Relaxed crystal structures

SrAuSiH (P3m1), relaxed in r2SCAN:
{"group": "P3m1", "cell": {"a": 4.45, "c": 4.253}, "sites": [["Sr", "1a", 0, 0, 0], ["Au", "1b", "1/3", "2/3", 0.487], ["Si", "1c", "2/3", "1/3", 0.5123], ["H", "1c", "2/3", "1/3", 0.8793]]}

SrSiH (Cmcm), relaxed in r2SCAN:
{"group": "Cmcm", "cell": {"a": 4.387, "b": 13.845, "c": 3.96}, "sites": [["Sr", "4c", 0, 0.157, 0.25], ["Si", "4c", 0, 0.4556, 0.25], ["H", "4c", 0, 0.7442, 0.25]]}

Sr2CuSiH2 (R3m), relaxed in r2SCAN:
{"group": "R3m", "cell": {"a": 4.056, "c": 24.721}, "sites": [["Sr", "3a", 0, 0, 0.0995], ["Sr", "3a", 0, 0, 0.9072], ["Cu", "3a", 0, 0, 0.6685], ["Si", "3a", 0, 0, 0.3379], ["H", "3a", 0, 0, 0.2015], ["H", "3a", 0, 0, 0.8042]]}

SrAgSi (P63/mmc), relaxed in r2SCAN:
{"group": "P6_3/mmc", "cell": {"a": 4.35, "c": 9.224}, "sites": [["Sr", "2a", 0, 0, 0], ["Ag", "2c", "1/3", "2/3", 0.25], ["Si", "2d", "1/3", "2/3", 0.75]]}

Sr2CuZnSi2 (P-6m2), relaxed in r2SCAN:
{"group": "P-6m2", "cell": {"a": 4.179, "c": 9.231}, "sites": [["Sr", "2g", 0, 0, 0.2425], ["Cu", "1c", "1/3", "2/3", 0], ["Si", "1e", "2/3", "1/3", 0], ["Zn", "1f", "2/3", "1/3", 0.5], ["Si", "1d", "1/3", "2/3", 0.5]]}

Sr2CuZnSi2 (P-6m2), relaxed in PBEsol:
{"group": "P-6m2", "cell": {"a": 4.149, "c": 9.083}, "sites": [["Sr", "2g", 0, 0, 0.2435], ["Cu", "1c", "1/3", "2/3", 0], ["Si", "1e", "2/3", "1/3", 0], ["Zn", "1f", "2/3", "1/3", 0.5], ["Si", "1d", "1/3", "2/3", 0.5]]}

Sr2CuBeSi2 (P-6m2), relaxed in r2SCAN:
{"group": "P-6m2", "cell": {"a": 4.071, "c": 9.261}, "sites": [["Sr", "2g", 0, 0, 0.2494], ["Cu", "1c", "1/3", "2/3", 0], ["Si", "1e", "2/3", "1/3", 0], ["Be", "1f", "2/3", "1/3", 0.5], ["Si", "1d", "1/3", "2/3", 0.5]]}
